Relaxed structures: CsLaTe2

In CsLaTe2, one Te atom in 14 was replaced by P, S or Bi. All runs used one cell of 28 atoms, in which the atoms and the lattice relaxed.

P substituting for Te in CsLaTe2 (R-3m), 1 in 14, relaxed in r2SCAN:
{"group": "R3", "cell": {"a": 12.526, "c": 26.755}, "sites": [["Cs", "3a", 0, 0, 0.715], ["Cs", "9b", 0.0487, 0.8097, 0.3815], ["Cs", "9b", 0.1521, 0.4419, 0.7118], ["La", "3a", 0, 0, 0.2155], ["La", "9b", 0.0437, 0.8197, 0.8832], ["La", "9b", 0.1441, 0.427, 0.2151], ["P", "3a", 0, 0, 0.9339], ["Te", "3a", 0, 0, 0.4827], ["Te", "9b", 0.0431, 0.8057, 0.1499], ["Te", "9b", 0.0508, 0.811, 0.6143], ["Te", "9b", 0.1367, 0.4247, 0.4807], ["Te", "9b", 0.1426, 0.4269, 0.9477]]}

S substituting for Te in CsLaTe2 (R-3m), 1 in 14, relaxed in r2SCAN:
{"group": "R3", "cell": {"a": 12.535, "c": 26.652}, "sites": [["Cs", "3a", 0, 0, 0.2856], ["Cs", "9b", 0.0434, 0.2261, 0.9538], ["Cs", "9b", 0.1441, 0.7158, 0.2849], ["La", "3a", 0, 0, 0.785], ["La", "9b", 0.0509, 0.2399, 0.4517], ["La", "9b", 0.1516, 0.711, 0.784], ["S", "3a", 0, 0, 0.0674], ["Te", "3a", 0, 0, 0.5171], ["Te", "9b", 0.0457, 0.2407, 0.1858], ["Te", "9b", 0.0503, 0.241, 0.719], ["Te", "9b", 0.1386, 0.7095, 0.5169], ["Te", "9b", 0.1432, 0.7183, 0.0523]]}

Bi substituting for Te in CsLaTe2 (R-3m), 1 in 14, spin-polarized, relaxed in r2SCAN:
{"group": "R3", "cell": {"a": 12.695, "c": 26.62}, "sites": [["Bi", "3a", 0, 0, 0.0552], ["Cs", "3a", 0, 0, 0.2852], ["Cs", "9b", 0.0506, 0.2439, 0.9527], ["Cs", "9b", 0.1427, 0.714, 0.2855], ["La", "3a", 0, 0, 0.786], ["La", "9b", 0.0455, 0.2374, 0.4524], ["La", "9b", 0.137, 0.716, 0.7857], ["Te", "3a", 0, 0, 0.5179], ["Te", "9b", 0.0455, 0.2356, 0.7202], ["Te", "9b", 0.0475, 0.235, 0.1832], ["Te", "9b", 0.1431, 0.7112, 0.0536], ["Te", "9b", 0.1467, 0.7182, 0.5187]]}
